Relaxed structures from a DFT study of a free-standing 0.95 nm diameter [010] nanowire of TiSi2 (Fddd); with a the shortest axis and c the longest, 42 atoms per repeat

They can include metastable forms, forms that only their symmetry keeps from distorting, and reference structures, such as a clean host or a free molecule. Many lattices were held, and may come from another functional.

A wire (28 Si and 14 Ti atoms), relaxed in PBEsol:
42
Lattice="8.2338 0 0 0 19.9 0 0 -9.95 17.2339" pbc="T F F"
Si 5.594 3.855 4.272
Si 6.756 6.095 4.272
Si 2.736 3.876 4.492
Ti 8.221 3.895 4.463
Si 1.381 6.074 4.492
Ti 4.129 6.055 4.463
Si 4.601 2.74 6.242
Si 7.749 7.21 6.242
Si 7.623 2.58 6.453
Si 0.742 4.985 6.543
Si 3.375 4.965 6.543
Ti 6.175 4.975 6.506
Si 4.728 7.37 6.452
Ti 2.007 2.591 6.6
Ti 2.11 7.359 6.6
Si 5.791 1.733 8.129
Si 6.56 8.217 8.129
Ti 0 1.517 8.617
Ti 4.117 3.698 8.617
Si 1.283 3.851 8.631
Si 6.952 3.851 8.603
Si 2.834 6.099 8.631
Si 5.399 6.099 8.603
Ti 0 6.252 8.617
Ti 4.117 8.433 8.617
Si 2.443 1.733 9.105
Si 1.674 8.217 9.104
Ti 6.227 2.592 10.635
Ti 6.124 7.359 10.635
Ti 2.058 4.975 10.727
Si 4.859 4.965 10.691
Si 7.491 4.985 10.691
Si 0.611 2.58 10.781
Si 3.506 7.37 10.781
Si 3.632 2.74 10.992
Si 0.485 7.21 10.992
Si 5.498 3.876 12.742
Si 6.853 6.074 12.742
Ti 0.012 3.895 12.771
Ti 4.105 6.055 12.771
Si 2.639 3.855 12.961
Si 1.478 6.095 12.961

A wire (28 Si and 14 Ti atoms), relaxed in r2SCAN:
42
Lattice="8.2338 0 0 0 19.9 0 0 -9.95 17.2339" pbc="T F F"
Si 5.595 3.861 4.255
Si 6.756 6.089 4.255
Ti 8.227 3.883 4.445
Ti 4.123 6.068 4.445
Si 2.737 3.881 4.485
Si 1.38 6.07 4.485
Si 4.599 2.74 6.209
Si 7.751 7.21 6.209
Si 7.665 2.556 6.432
Si 4.686 7.394 6.431
Si 0.751 4.982 6.531
Si 3.366 4.969 6.53
Ti 6.175 4.975 6.503
Ti 2.032 2.584 6.607
Ti 2.085 7.367 6.607
Si 5.82 1.758 8.05
Si 6.531 8.192 8.05
Ti 0 1.501 8.617
Ti 4.117 3.702 8.617
Si 1.267 3.851 8.626
Si 6.966 3.851 8.609
Si 2.849 6.099 8.626
Si 5.384 6.099 8.609
Ti 0 6.248 8.617
Ti 4.117 8.449 8.617
Si 2.414 1.758 9.184
Si 1.703 8.192 9.184
Ti 6.202 2.583 10.626
Ti 6.148 7.366 10.626
Ti 2.058 4.975 10.73
Si 4.868 4.968 10.703
Si 7.483 4.981 10.703
Si 0.569 2.556 10.802
Si 3.548 7.394 10.802
Si 3.635 2.74 11.025
Si 0.482 7.21 11.025
Si 5.497 3.88 12.749
Si 6.854 6.069 12.749
Ti 0.006 3.882 12.789
Ti 4.111 6.067 12.789
Si 2.639 3.861 12.979
Si 1.478 6.089 12.979
